Relaxed structures from a DFT study of these cases:
- Mo(C6H6)2 adsorbed on a full inhibitor layer of bis(dimethylamino)dimethylsilane (bound by SiMe2(NMe2)2 + H* → SiC4H12N* + C2H7N; 2.1 per nm²) on amorphous SiO2 with 4.1 OH per nm²
- the reaction [C4H12NSi]* + Mo(C6H6)2 → [C4H12NSi]Mo(C6H6)* + C6H6 at a full inhibitor layer of bis(dimethylamino)dimethylsilane (bound by SiMe2(NMe2)2 + H* → SiC4H12N* + C2H7N; 2.1 per nm²) on amorphous SiO2 with 4.1 OH per nm²
- the reaction O-H* + Mo(C6H6)2 → O-Mo(C6H6)(C6H6·H)* at a full inhibitor layer of bis(dimethylamino)dimethylsilane (bound by SiMe2(NMe2)2 + H* → SiC4H12N* + C2H7N; 2.1 per nm²) on amorphous SiO2 with 4.1 OH per nm²
- Mo(C6H6)2 adsorbed on a full inhibitor layer of bis(dimethylamino)dimethylsilane (bound by SiMe2(NMe2)2 + H* → SiC4H12N* + C2H7N; 2.1 per nm²), less one molecule per cell, on amorphous SiO2 with 4.1 OH per nm²
- the reaction O-H* + Mo(C6H6)2 → O-Mo(C6H6)(C6H6·H)* at a full inhibitor layer of bis(dimethylamino)dimethylsilane (bound by SiMe2(NMe2)2 + H* → SiC4H12N* + C2H7N; 2.1 per nm²), less one molecule per cell, on amorphous SiO2 with 4.1 OH per nm²
- the reaction [C4H12NSi]* + Mo(C6H6)2 → [C4H12NSi]Mo(C6H6)* + C6H6 at a full inhibitor layer of bis(dimethylamino)dimethylsilane (bound by SiMe2(NMe2)2 + H* → SiC4H12N* + C2H7N; 2.1 per nm²), less one molecule per cell, on amorphous SiO2 with 4.1 OH per nm²

They can include metastable forms and reference structures, such as a clean host or a free molecule. Learned potentials proposed many of the starting structures, and made any amorphous part.

A slab (C24H57MoN3O60Si32), relaxed in r2SCAN+rVV10 with the first 34 atoms held:
177
Lattice="12.0481 0 0 -0.1842 12.0409 0 0 0 30" pbc="T T F"
H 6.495 8.504 6
H 1.397 2.37 6.221
H 5.891 4.253 6.189
H 11.44 11.547 6.236
O 0.269 11.591 6.618
O 0.771 2.226 6.933
O 8.161 3.645 7.092
H 10.633 4.226 7.212
Si 6.606 3.958 7.436
Si 6.571 8.685 7.449
Si 0.771 0.764 7.654
O 7.192 10.182 7.744
H 2.94 4.14 7.884
Si 9.444 3.98 8.027
O 5.941 2.668 8.148
O 7.549 7.546 8.092
O 5.076 8.57 8.086
O 2.237 0.405 8.21
O 6.488 5.182 8.481
O 9.145 0.083 8.704
O 11.695 0.874 8.784
O 9.067 5.368 8.81
O 3.884 10.753 8.875
O 9.703 2.679 8.951
Si 7.654 6.183 8.968
Si 7.948 10.878 9.001
Si 3.326 0.06 9.346
Si 10.2 1.178 9.301
Si 4.285 9.267 9.312
O 8.806 9.659 9.647
O 2.968 8.441 9.835
O 6.863 11.426 10.101
O 5.329 9.28 10.562
O 2.308 11.819 10.685
Si 3.008 4.296 9.335
O 3.002 5.892 9.473
O 4.471 1.164 9.66
Si 5.363 2.515 9.664
O 4.38 3.745 9.99
O 1.799 3.602 10.168
O 7.31 6.465 10.515
Si 2.845 7.025 10.581
O 6.541 2.619 10.786
O 10.354 1.101 10.904
Si 9.193 9.478 11.213
O 1.409 6.805 11.302
O 10.672 10.035 11.454
O 11.737 3.259 11.588
O 4.137 7.034 11.577
Si 1.302 3.32 11.688
O 9.023 7.967 11.732
Si 7.099 11.488 11.706
O 9.047 3.163 11.801
Si 4.988 8.391 11.915
O 7.979 0.85 12.019
Si 10.458 2.345 11.951
Si 7.611 2.42 11.989
Si 7.692 7.064 11.958
Si 2.011 0.302 12.133
O 8.148 10.335 12.11
O 1.992 1.937 12.229
O 0.313 11.86 12.339
O 6.419 7.933 12.522
O 1.683 4.589 12.659
O 5.856 11.351 12.734
Si 1.144 6.131 12.761
Si 11.429 10.623 12.753
O 4.011 9.251 12.869
O 8.037 5.906 13.006
H 5.129 5.514 13.212
O 0.303 9.389 13.242
O 11.673 6.163 13.335
O 2.748 11.612 13.253
O 10.734 1.793 13.438
O 7.05 2.721 13.477
O 1.908 7.179 13.762
O 10.344 11.213 13.822
Si 3.363 10.274 13.946
H 5.135 3.927 13.965
C 4.855 4.969 14.115
H 3.767 5.024 14.198
Si 1.122 8.513 14.33
H 7.884 10.213 14.329
Si 5.928 11.307 14.388
Si 10.256 0.66 14.479
Si 8.501 5.757 14.558
O 8.695 0.955 14.777
Si 7.344 1.855 14.845
O 9.17 4.311 14.811
Si 11.253 6.559 14.884
O 9.663 6.86 14.878
O 2.284 9.491 14.87
O 7.116 10.339 14.897
O 4.54 10.711 14.948
O 6.153 0.767 14.971
O -0.003 7.933 15.337
H 8.711 3.799 15.504
O 7.227 6.024 15.506
H 5.171 8.121 15.539
Si 5.616 5.716 15.624
H 1.611 0.823 15.846
O 11.068 0.732 15.864
O 11.727 5.406 15.879
H 3.7 7.236 15.95
H 10.212 9.626 15.98
O 7.388 2.815 16.126
H 3.933 3.357 16.093
C 4.777 7.283 16.121
H 6.598 3.441 16.421
H 2.686 11.728 16.37
C 1.937 0.179 16.663
H 8.968 10.559 16.831
H 1.518 3.353 16.936
N 5.527 4.488 16.902
C 10.005 10.211 16.876
C 4.207 3.855 17.025
N 0.74 11.221 16.962
H 11.964 2.678 17.126
Si 11.13 11.673 17.082
H 4.953 7.515 17.172
H 3.429 4.587 17.276
H 2.034 6.419 17.412
H 6.915 9.704 17.365
H 2.169 0.82 17.53
H 5.366 1.083 17.522
Si -0.059 5.114 17.492
H 2.042 9.661 17.506
C 0.618 3.395 17.552
H 10.077 9.537 17.733
H 4.442 9.757 17.658
H 4.23 3.109 17.821
H 9.068 6.635 17.758
H 8.847 4.073 17.861
C 1.218 10.248 17.926
H 7.781 1.183 18.095
H 6.913 5.52 18.115
C 1.174 6.377 18.085
H 0.754 7.382 18.113
C 5.993 4.944 18.222
H 0.419 9.552 18.193
N 10.545 5.241 18.408
H 10.56 7.342 18.386
C 6.49 9.613 18.358
C 9.859 6.515 18.515
C 5.081 9.633 18.524
C 5.671 1.073 18.563
H 0.885 3.08 18.562
H 10.192 3.178 18.576
C 9.647 4.119 18.612
C 10.904 0.424 18.717
H 9.893 0.835 18.71
H 5.246 5.577 18.716
C 7.049 1.111 18.891
H 6.194 4.079 18.86
H 1.58 10.721 18.854
H 11.597 1.219 18.995
H 1.536 6.132 19.086
H 3.646 0.95 19.348
H 8.407 9.507 19.369
H 9.392 6.623 19.502
C 7.33 9.495 19.493
H 10.752 11.705 19.503
C 4.701 0.991 19.596
H 9.167 4.19 19.596
C 4.517 9.506 19.817
Mo 5.937 11.284 19.813
H 3.44 9.527 19.942
C 7.458 1.047 20.246
H 8.513 1.06 20.496
C 6.767 9.392 20.789
C 5.111 0.937 20.952
C 5.359 9.391 20.95
C 6.489 0.957 21.276
H 4.369 0.859 21.738
H 7.412 9.317 21.657
H 4.927 9.317 21.942
H 6.803 0.9 22.312

A slab (C24H57MoN3O60Si32), relaxed in r2SCAN+rVV10 with the first 34 atoms held:
177
Lattice="12.0481 0 0 -0.1842 12.0409 0 0 0 30" pbc="T T F"
H 6.495 8.504 6
H 1.397 2.37 6.221
H 5.891 4.253 6.189
H 11.44 11.547 6.236
O 0.269 11.591 6.618
O 0.771 2.226 6.933
O 8.161 3.645 7.092
H 10.633 4.226 7.212
Si 6.606 3.958 7.436
Si 6.571 8.685 7.449
Si 0.771 0.764 7.654
O 7.192 10.182 7.744
H 2.94 4.14 7.884
Si 9.444 3.98 8.027
O 5.941 2.668 8.148
O 7.549 7.546 8.092
O 5.076 8.57 8.086
O 2.237 0.405 8.21
O 6.488 5.182 8.481
O 9.145 0.083 8.704
O 11.695 0.874 8.784
O 9.067 5.368 8.81
O 3.884 10.753 8.875
O 9.703 2.679 8.951
Si 7.654 6.183 8.968
Si 7.948 10.878 9.001
Si 3.326 0.06 9.346
Si 10.2 1.178 9.301
Si 4.285 9.267 9.312
O 8.806 9.659 9.647
O 2.968 8.441 9.835
O 6.863 11.426 10.101
O 5.329 9.28 10.562
O 2.308 11.819 10.685
Si 3.01 4.299 9.334
O 3.016 5.895 9.469
O 4.471 1.163 9.659
Si 5.362 2.515 9.665
O 4.378 3.744 9.989
O 1.799 3.615 10.169
O 7.314 6.458 10.517
Si 2.855 7.025 10.579
O 6.531 2.625 10.793
O 10.344 1.09 10.904
Si 9.186 9.473 11.217
O 1.414 6.81 11.29
O 10.672 10.012 11.463
O 11.725 3.263 11.563
O 4.136 7.034 11.59
Si 1.29 3.323 11.683
O 9.012 7.963 11.748
Si 7.094 11.496 11.707
O 9.043 3.163 11.767
Si 10.45 2.347 11.934
Si 4.979 8.398 11.917
O 7.956 0.864 12.042
Si 7.604 2.438 11.996
Si 7.679 7.06 11.962
Si 2.001 0.301 12.131
O 8.152 10.348 12.106
O 1.974 1.937 12.223
O 0.302 11.854 12.322
O 6.419 7.95 12.505
O 1.65 4.593 12.663
Si 1.133 6.142 12.743
O 5.847 11.348 12.728
Si 11.423 10.62 12.754
O 4.002 9.261 12.869
O 7.98 5.899 13.024
O 11.642 6.217 13.273
O 0.301 9.398 13.266
O 2.723 11.608 13.261
O 10.747 1.802 13.422
O 7.08 2.789 13.489
H 4.881 5.09 13.686
O 1.889 7.172 13.767
O 10.338 11.216 13.819
Si 3.364 10.282 13.955
Si 1.122 8.511 14.341
H 7.903 10.275 14.33
Si 5.933 11.338 14.384
Si 10.266 0.67 14.467
O 9.325 4.168 14.53
Si 8.547 5.6 14.513
C 4.659 4.797 14.716
H 5.736 7.942 14.695
O 8.715 0.981 14.777
Si 7.372 1.902 14.847
H 4.818 3.721 14.793
Si 11.244 6.559 14.837
O 6.186 0.802 14.945
H 3.598 5 14.885
O 9.64 6.753 14.921
O 2.291 9.481 14.884
O 7.128 10.377 14.893
O 4.539 10.75 14.944
H 10.173 4.136 14.992
O -0.023 7.914 15.335
O 7.331 5.534 15.558
O 11.728 5.314 15.737
C 5.421 7.603 15.679
O 11.109 0.753 15.833
H 4.363 7.845 15.811
Si 5.696 5.792 15.891
H 1.692 0.746 15.984
H 7.453 3.731 16.134
H 10.187 9.642 16.147
O 7.285 2.778 16.189
H 5.989 8.181 16.406
H 1.781 3.371 16.479
H 2.657 11.551 16.526
C 1.944 0.072 16.803
H 8.902 10.688 16.772
H 0.24 2.619 16.854
C 9.915 10.318 16.959
H 4.257 3.614 17.075
H 2.377 6.214 17.083
N 0.665 11.191 17.061
Si 11.085 11.752 17.118
C 0.96 3.36 17.202
Si 0.229 5.052 17.305
N 5.422 5.309 17.5
H 10.087 3.391 17.561
H 8.986 4.779 17.648
H 1.906 9.59 17.6
H 4.488 9.63 17.622
H 6.978 9.791 17.578
H 2.204 0.683 17.681
C 1.512 6.319 17.745
H 1.148 7.342 17.653
H 4.77 0.96 17.828
C 4.684 4.141 17.928
H 9.875 9.734 17.882
C 1.054 10.155 17.999
H 7.231 1.144 18.139
H 1.365 3.031 18.162
C 9.807 4.258 18.163
H 6.696 6.814 18.243
H 0.232 9.454 18.16
N 10.945 5.138 18.379
H 5.332 3.44 18.463
H 9.82 6.936 18.535
C 5.051 9.506 18.54
C 6.466 9.601 18.515
H 9.8 1.025 18.598
H 3.863 4.419 18.604
C 6.097 5.975 18.6
C 10.83 0.665 18.658
C 5.188 0.923 18.828
H 11.478 1.526 18.83
H 1.87 6.171 18.767
C 6.592 1.019 19.005
H 1.359 10.56 18.978
H 9.411 3.885 19.115
H 6.766 5.281 19.128
C 10.568 6.346 19.088
H 5.38 6.373 19.329
H 11.439 6.977 19.268
H 10.897 0.013 19.534
C 7.205 9.468 19.718
H 8.286 9.555 19.703
H 3.268 0.708 19.825
H 3.295 9.227 19.786
C 4.378 9.284 19.766
C 4.342 0.783 19.957
Mo 5.681 11.137 19.975
H 10.13 6.095 20.061
C 7.147 0.954 20.306
H 8.222 1.012 20.439
C 6.53 9.251 20.945
C 5.116 9.163 20.97
C 4.899 0.719 21.259
C 6.303 0.798 21.434
H 4.598 9.01 21.91
H 7.095 9.169 21.867
H 4.251 0.601 22.119
H 6.729 0.744 22.428

A slab (C24H57MoN3O60Si32), relaxed in r2SCAN+rVV10 with the first 34 atoms held:
177
Lattice="12.0481 0 0 -0.1842 12.0409 0 0 0 30" pbc="T T F"
H 6.495 8.504 6
H 1.397 2.37 6.221
H 5.891 4.253 6.189
H 11.44 11.547 6.236
O 0.269 11.591 6.618
O 0.771 2.226 6.933
O 8.161 3.645 7.092
H 10.633 4.226 7.212
Si 6.606 3.958 7.436
Si 6.571 8.685 7.449
Si 0.771 0.764 7.654
O 7.192 10.182 7.744
H 2.94 4.14 7.884
Si 9.444 3.98 8.027
O 5.941 2.668 8.148
O 7.549 7.546 8.092
O 5.076 8.57 8.086
O 2.237 0.405 8.21
O 6.488 5.182 8.481
O 9.145 0.083 8.704
O 11.695 0.874 8.784
O 9.067 5.368 8.81
O 3.884 10.753 8.875
O 9.703 2.679 8.951
Si 7.654 6.183 8.968
Si 7.948 10.878 9.001
Si 3.326 0.06 9.346
Si 10.2 1.178 9.301
Si 4.285 9.267 9.312
O 8.806 9.659 9.647
O 2.968 8.441 9.835
O 6.863 11.426 10.101
O 5.329 9.28 10.562
O 2.308 11.819 10.685
Si 3.004 4.293 9.334
O 3.007 5.89 9.464
O 4.473 1.162 9.661
Si 5.363 2.516 9.665
O 4.374 3.741 9.991
O 1.792 3.604 10.168
O 7.313 6.46 10.52
Si 2.851 7.021 10.574
O 6.538 2.633 10.79
O 10.345 1.097 10.905
Si 9.19 9.472 11.214
O 1.415 6.799 11.291
O 10.679 10.007 11.445
O 11.732 3.25 11.598
O 4.142 7.029 11.572
Si 1.298 3.315 11.688
O 9.009 7.966 11.743
Si 7.097 11.492 11.704
O 9.047 3.159 11.819
Si 4.981 8.393 11.911
O 7.959 0.859 12.026
Si 10.455 2.333 11.963
Si 7.602 2.431 12
Si 7.678 7.064 11.967
Si 2.003 0.297 12.131
O 8.155 10.346 12.107
O 1.986 1.931 12.227
O 0.306 11.848 12.324
O 6.41 7.943 12.525
O 1.685 4.583 12.658
Si 1.15 6.126 12.749
Si 11.436 10.601 12.74
O 5.846 11.344 12.72
O 3.994 9.248 12.858
O 7.998 5.919 13.039
O 0.321 9.378 13.235
O 11.672 6.176 13.301
O 2.731 11.606 13.257
O 10.74 1.767 13.445
O 7.041 2.743 13.49
H 4.807 5.902 13.621
O 1.916 7.165 13.756
O 10.344 11.181 13.805
Si 3.356 10.27 13.941
H 5.095 4.228 14.08
Si 1.133 8.498 14.326
H 7.862 10.203 14.294
C 4.733 5.192 14.445
Si 5.919 11.315 14.374
Si 10.249 0.621 14.47
Si 8.507 5.748 14.574
O 8.686 0.925 14.742
H 3.67 5.093 14.682
Si 7.35 1.845 14.839
O 9.191 4.301 14.77
O 6.142 0.778 14.949
Si 11.266 6.546 14.858
O 9.679 6.845 14.882
O 2.294 9.472 14.873
O 7.112 10.351 14.881
O 4.536 10.712 14.933
O 0.008 7.914 15.331
H 8.776 3.767 15.474
O 7.283 6.005 15.586
O 11.764 5.369 15.813
H 5.253 8.179 15.846
O 11.032 0.661 15.874
Si 5.688 5.78 15.912
H 10.177 9.598 15.92
H 1.62 0.758 16.015
O 7.478 2.772 16.142
H 4.195 3.262 16.21
H 6.765 3.438 16.474
H 2.646 11.579 16.453
H 1.627 3.258 16.57
C 5.085 7.397 16.593
C 1.913 0.038 16.779
H 4.02 7.391 16.833
H 0.043 2.578 16.865
C 9.971 10.111 16.859
H 8.915 10.391 16.875
N 0.676 11.096 16.981
N 5.684 4.467 17.097
H 5.993 10.334 17.108
Si 11.074 11.591 17.09
C 4.521 3.578 17.2
H 2.323 6.048 17.231
C 0.784 3.27 17.266
H 7.867 0.104 17.449
Si 0.138 4.996 17.369
H 1.969 9.513 17.44
H 5.636 7.692 17.491
H 2.164 0.591 17.699
H 3.678 4.058 17.713
H 8.959 4.483 17.658
H 10.113 9.38 17.658
H 4.796 2.682 17.765
H 1.164 7.226 17.819
H 10.126 3.185 17.924
C 1.468 6.182 17.899
C 1.107 10.035 17.87
C 5.857 11.059 17.898
H 0.309 9.302 18.007
C 7.008 0.032 18.106
H 9.623 6.831 18.139
H 1.138 2.891 18.227
C 9.763 4.134 18.32
C 6.174 4.83 18.43
N 10.837 5.105 18.427
H 7.015 5.522 18.35
H 3.99 10.198 18.587
C 10.878 0.394 18.708
C 4.725 10.978 18.745
H 9.811 0.588 18.838
H 11.419 1.335 18.816
H 1.804 5.993 18.921
C 10.339 6.398 18.859
H 1.406 10.407 18.865
H 6.517 3.936 18.958
H 5.388 5.304 19.032
H 11.158 7.107 18.989
C 6.856 0.953 19.17
H 7.779 8.215 19.155
H 7.607 1.719 19.33
H 9.319 3.942 19.305
H 11.003 11.787 19.536
H 9.486 9.956 19.693
H 9.822 6.309 19.822
C 4.568 11.902 19.81
C 5.73 0.866 20.028
C 7.636 8.866 20.01
Mo 6.588 10.883 20.041
C 8.604 9.857 20.313
H 3.71 11.827 20.469
H 5.717 8.009 20.567
C 6.469 8.752 20.807
H 5.618 1.561 20.852
C 8.407 10.734 21.408
H 9.14 11.503 21.623
C 6.273 9.628 21.906
C 7.242 10.619 22.206
H 5.373 9.551 22.505
H 7.082 11.298 23.035

A slab (C12H45N3O60Si32), relaxed in r2SCAN+rVV10 with the first 34 atoms held:
152
Lattice="12.0481 0 0 -0.1842 12.0409 0 0 0 27.5" pbc="T T F"
H 6.495 8.504 6
H 1.397 2.37 6.221
H 5.891 4.253 6.189
H 11.44 11.547 6.235
O 0.269 11.591 6.618
O 0.771 2.226 6.933
O 8.161 3.645 7.092
H 10.633 4.226 7.212
Si 6.606 3.958 7.436
Si 6.571 8.685 7.449
Si 0.771 0.764 7.654
O 7.192 10.182 7.743
H 2.94 4.14 7.884
Si 9.444 3.98 8.027
O 5.941 2.668 8.148
O 7.549 7.546 8.092
O 5.076 8.57 8.086
O 2.237 0.405 8.21
O 6.488 5.182 8.481
O 9.145 0.083 8.704
O 11.695 0.874 8.784
O 9.067 5.368 8.81
O 3.884 10.753 8.875
O 9.703 2.679 8.951
Si 7.654 6.183 8.968
Si 7.948 10.878 9
Si 3.326 0.06 9.347
Si 10.2 1.178 9.301
Si 4.285 9.267 9.312
O 8.806 9.659 9.647
O 2.968 8.441 9.835
O 6.863 11.426 10.101
O 5.329 9.28 10.562
O 2.308 11.819 10.685
Si 3.012 4.304 9.334
O 2.985 5.897 9.491
O 4.473 1.168 9.664
Si 5.364 2.52 9.665
O 4.386 3.755 9.987
O 1.806 3.595 10.152
O 7.317 6.468 10.519
Si 2.832 7.032 10.602
O 6.56 2.646 10.774
O 10.351 1.082 10.9
Si 9.197 9.493 11.22
O 1.402 6.795 11.346
O 10.668 10.052 11.496
O 11.758 3.254 11.57
O 4.128 7.041 11.594
Si 1.329 3.314 11.678
O 9.016 7.98 11.737
Si 7.098 11.498 11.704
O 9.084 3.163 11.845
Si 10.501 2.317 11.934
Si 4.969 8.408 11.919
O 7.973 0.868 12.007
Si 7.613 2.432 11.988
Si 7.669 7.1 11.958
Si 2.023 0.3 12.139
O 8.161 10.362 12.11
O 2.011 1.932 12.208
O 0.323 11.862 12.342
O 6.41 7.979 12.513
O 1.73 4.57 12.654
O 5.858 11.361 12.728
Si 1.186 6.104 12.814
Si 11.446 10.631 12.79
O 3.994 9.269 12.868
O 7.96 5.969 13.049
O 0.331 9.388 13.239
O 2.769 11.628 13.257
O 10.776 1.793 13.421
O 7.082 2.78 13.474
O 11.75 6.047 13.487
H 9.346 3.919 13.589
H 4.886 5.474 13.788
O 1.95 7.182 13.779
O 10.41 11.233 13.907
Si 3.385 10.299 13.962
Si 1.155 8.513 14.326
H 7.98 10.353 14.371
Si 5.962 11.331 14.386
Si 10.298 0.7 14.52
O 9.328 4.275 14.487
Si 8.554 5.706 14.536
O 8.727 0.995 14.744
H 2.433 2.592 14.729
H 4.956 3.962 14.687
Si 7.377 1.899 14.842
C 4.731 5.026 14.774
O 6.197 0.799 14.941
O 9.674 6.83 14.921
O 2.294 9.514 14.882
O 7.166 10.381 14.883
O 4.578 10.728 14.942
H 3.671 5.131 15.019
Si 11.272 6.552 14.99
H 5.793 8.127 15.041
H 0.713 2.777 15.108
O 0.026 7.945 15.334
C 1.689 2.53 15.53
O 7.396 5.646 15.64
O 11.06 0.902 15.898
H 3.768 0.995 15.929
Si 5.777 5.891 16.041
C 5.513 7.721 16.014
N 1.684 1.189 16.097
H 7.535 3.735 16.11
O 7.271 2.806 16.155
O 11.645 5.513 16.159
H 4.461 7.962 16.191
H 1.942 3.304 16.269
H 0.75 10.31 16.503
C 2.977 0.847 16.669
H 9.785 3.887 16.768
H 6.109 8.262 16.75
Si 0.277 0.629 16.921
H 4.528 3.492 16.944
H 2.816 11.839 16.97
C 0.24 10.86 17.29
H 11.293 10.428 17.418
H 3.231 1.463 17.547
N 5.479 5.249 17.593
H 2.211 5.865 17.718
C 9.575 3.969 17.833
Si 11.786 5.702 17.807
C 4.919 3.938 17.857
H 10.448 7.797 17.854
H 8.633 4.523 17.97
H 0.119 8.156 18.018
H 9.414 2.954 18.212
H 1.699 4.246 18.216
H 0.787 10.692 18.221
H 5.671 3.249 18.263
C 1.483 5.311 18.319
C 11.384 7.452 18.301
H 11.8 2.593 18.361
C 11.972 1.525 18.506
N 10.685 4.595 18.515
H 4.097 4.015 18.58
H 6.412 6.86 18.574
C 5.968 5.889 18.798
H 11.093 1.106 19.004
H 0.771 1.407 19.188
H 6.732 5.277 19.298
H 1.655 5.583 19.364
H 11.265 7.502 19.387
H 5.152 6.048 19.515
C 10.555 4.568 19.956
H 10.5 3.534 20.32
H 9.651 5.093 20.3
H 11.416 5.039 20.436

A slab (C24H57MoN3O60Si32), relaxed in r2SCAN+rVV10 with the first 34 atoms held:
177
Lattice="12.0481 0 0 -0.1842 12.0409 0 0 0 30" pbc="T T F"
H 6.495 8.504 6
H 1.397 2.37 6.221
H 5.891 4.253 6.189
H 11.44 11.547 6.235
O 0.269 11.591 6.618
O 0.771 2.226 6.933
O 8.161 3.645 7.092
H 10.633 4.226 7.212
Si 6.606 3.958 7.436
Si 6.571 8.685 7.449
Si 0.771 0.764 7.654
O 7.192 10.182 7.744
H 2.94 4.14 7.884
Si 9.444 3.98 8.027
O 5.941 2.668 8.148
O 7.549 7.546 8.092
O 5.076 8.57 8.086
O 2.237 0.405 8.21
O 6.488 5.182 8.481
O 9.145 0.083 8.704
O 11.695 0.874 8.784
O 9.067 5.368 8.81
O 3.884 10.753 8.875
O 9.703 2.679 8.951
Si 7.654 6.183 8.968
Si 7.948 10.878 9.001
Si 3.326 0.06 9.346
Si 10.2 1.178 9.301
Si 4.285 9.267 9.312
O 8.806 9.659 9.647
O 2.968 8.441 9.835
O 6.863 11.426 10.101
O 5.329 9.28 10.562
O 2.308 11.819 10.685
Si 3.001 4.318 9.327
O 3.001 5.908 9.5
O 4.474 1.165 9.666
Si 5.354 2.525 9.66
O 4.359 3.745 9.987
O 1.768 3.634 10.124
O 7.323 6.466 10.523
Si 2.838 7.04 10.612
O 6.544 2.688 10.765
O 10.333 1.074 10.899
Si 9.229 9.493 11.207
O 1.403 6.811 11.348
O 10.717 10.024 11.453
Si 1.311 3.337 11.649
O 11.742 3.261 11.564
O 4.124 7.061 11.618
O 9.03 7.983 11.729
Si 7.119 11.478 11.73
O 9.078 3.179 11.795
Si 10.481 2.324 11.913
Si 4.972 8.428 11.93
O 7.901 0.896 12.015
Si 7.603 2.469 11.968
Si 7.68 7.113 11.956
Si 1.995 0.323 12.112
O 2.006 1.953 12.148
O 8.245 10.401 12.091
O 0.292 11.898 12.308
O 6.418 7.991 12.51
O 1.721 4.581 12.638
Si 1.182 6.115 12.811
Si 11.449 10.639 12.756
O 5.974 11.222 12.845
O 3.993 9.302 12.869
O 7.982 5.988 13.059
O 0.356 9.417 13.22
O 2.712 11.653 13.247
O 10.722 1.801 13.405
O 7.134 2.885 13.459
O 11.746 6.055 13.484
H 9.363 3.878 13.641
O 1.939 7.188 13.789
H 4.989 5 13.92
Si 3.355 10.336 13.943
O 10.414 11.228 13.874
Si 1.152 8.535 14.319
H 2.261 2.591 14.433
Si 10.254 0.679 14.479
O 9.351 4.274 14.521
Si 8.569 5.702 14.539
Si 5.947 11.384 14.505
O 8.688 0.99 14.723
H 0.515 2.703 14.729
O 6.107 0.938 14.799
Si 7.367 1.942 14.796
H 5.661 7.939 14.812
O 2.292 9.526 14.877
O 4.485 10.842 14.943
C 4.757 4.778 14.967
Si 11.302 6.553 14.998
O 9.699 6.8 14.964
H 4.897 3.706 15.111
H 3.698 5.004 15.12
C 1.494 2.667 15.207
O 0.001 7.981 15.315
O 7.032 10.613 15.382
O 7.41 5.655 15.648
H 1.651 3.625 15.718
H 3.658 1.155 15.845
C 5.376 7.631 15.82
O 11.035 0.878 15.854
H 4.301 7.796 15.933
N 1.598 1.53 16.099
H 7.634 3.717 16.118
Si 5.791 5.849 16.076
O 7.31 2.808 16.151
O 11.759 5.532 16.153
H 9.743 9.034 16.268
H 5.889 8.31 16.505
H 8.096 9.161 16.542
H -0.053 10.346 16.486
C 2.936 1.387 16.637
Si 0.283 0.74 16.864
H 9.721 4.374 16.962
H 1.58 10.777 16.956
H 3.27 2.306 17.136
C 9.064 9.122 17.131
H 5.706 1.165 17.241
C 0.529 10.989 17.152
H 4.271 11.048 17.198
H 9.728 11.217 17.346
H 2.975 0.588 17.379
H 5.056 3.427 17.366
Mo 7.222 10.751 17.41
H 2.564 5.05 17.494
H 8.682 6.976 17.45
N 5.584 5.424 17.721
Si 0.15 5.595 17.755
H 1.478 7.667 17.842
C 6 0.34 17.87
H 1.633 3.582 17.866
C 9.011 7.879 17.948
C 9.303 10.39 17.926
C 5.05 11.193 17.936
C 9.67 4.356 18.05
H 11.811 8.064 17.982
C 1.723 4.649 18.068
C 5.328 4.078 18.193
H 0.302 10.671 18.171
H 11.626 2.59 18.341
H 9.502 3.313 18.349
C 0.525 7.345 18.272
H 8.79 4.934 18.375
H 6.233 7.294 18.442
C 11.785 1.518 18.464
N 10.897 4.867 18.615
H 4.964 9.119 18.574
C 5.512 10.049 18.623
C 7.136 0.467 18.744
H 6.213 3.642 18.679
H 10.848 1.076 18.817
H 7.691 1.395 18.769
C 5.93 6.315 18.811
H 4.507 4.073 18.921
H 1.984 4.761 19.125
H 0.491 1.376 19.244
C 9.369 7.866 19.242
C 9.889 10.23 19.235
H 6.768 5.918 19.401
H 0.625 7.396 19.361
H 5.08 6.447 19.495
C 6.639 10.191 19.5
H 10.315 11.106 19.712
C 7.225 11.465 19.651
H 9.323 6.938 19.798
C 9.882 9.046 19.889
C 10.984 4.691 20.047
H 7.004 9.349 20.072
H 10.984 3.627 20.323
H 8.099 11.548 20.283
H 11.898 5.138 20.444
H 10.137 5.161 20.567
H 10.288 8.971 20.891
